Relaxed structures: P4/mmm MnPt(001) on P6/mmm YSi2(10-10)

1 cell of MnPt(001) on 1 of YSi2(10-10), with [1-10] along [0001]; the film is strained by +1.8% and −0.5% in the plane and −0.7% along its normal. The learned potential PET-MAD placed the film on the substrate, for up to three pairs of terminations. DFT then relaxed up to 6 Å on each side of the interface, with the rest of the substrate held and the rest of the film rigid, and the same atoms of each slab alone.

The interface (8 Mn, 8 Pt, 8 Si and 4 Y atoms), relaxed in r2SCAN+rVV10:
28
Lattice="3.9753 0 0 0 4.0667 0 0 0 40.32" pbc="T T F"
Si 1.988 4.065 6.684
Y 0.001 2.034 7.768
Si 1.989 4.065 8.961
Si 1.989 2.03 10.162
Y 3.974 4.066 11.364
Si 1.988 2.033 12.478
Si 1.988 0 13.652
Y 0 2.034 14.783
Si 1.988 0.001 15.978
Si 1.987 2.035 17.103
Y 3.975 0.002 18.242
Si 1.987 2.036 19.441
Mn 1.987 0.003 20.974
Mn 3.975 2.036 20.974
Pt 3.975 0.003 22.752
Pt 1.987 2.037 22.795
Mn 1.987 0.004 24.607
Mn 0 2.036 24.607
Pt 3.975 0.003 26.415
Pt 1.987 2.037 26.415
Mn 1.987 0.003 28.227
Mn 3.975 2.037 28.227
Pt 3.975 0.003 30.039
Pt 1.987 2.037 30.039
Mn 1.987 0.003 31.85
Mn 3.975 2.037 31.85
Pt 3.975 0.003 33.662
Pt 1.987 2.037 33.662

The strained slab of P4/mmm MnPt(001) alone (8 Mn and 8 Pt atoms), relaxed in r2SCAN+rVV10:
16
Lattice="3.9753 0 0 0 4.0667 0 0 0 25.92" pbc="T T F"
Mn 1.988 0.003 6.612
Mn 0 2.037 6.612
Pt 0 0.004 8.391
Pt 1.988 2.037 8.391
Mn 1.988 0.004 10.246
Mn 0 2.037 10.246
Pt 0 0.004 12.054
Pt 1.988 2.037 12.054
Mn 1.988 0.004 13.866
Mn 0 2.037 13.866
Pt 0 0.004 15.678
Pt 1.988 2.037 15.678
Mn 1.988 0.004 17.489
Mn 0 2.037 17.489
Pt 0 0.004 19.301
Pt 1.988 2.037 19.301

The strained slab of P4/mmm MnPt(001) alone (8 Mn and 8 Pt atoms), relaxed in r2SCAN+rVV10:
16
Lattice="3.9753 0 0 0 4.0667 0 0 0 25.92" pbc="T T F"
Pt 1.987 0.032 6.713
Pt 3.974 2.066 6.713
Mn 3.974 0.032 8.37
Mn 1.987 2.066 8.37
Pt 1.987 0.032 10.263
Pt 3.974 2.066 10.263
Mn 3.974 0.032 12.054
Mn 1.987 2.066 12.054
Pt 1.987 0.032 13.866
Pt 3.974 2.066 13.866
Mn 3.974 0.032 15.678
Mn 1.987 2.066 15.678
Pt 1.987 0.032 17.489
Pt 3.974 2.066 17.489
Mn 3.974 0.032 19.301
Mn 1.987 2.066 19.301
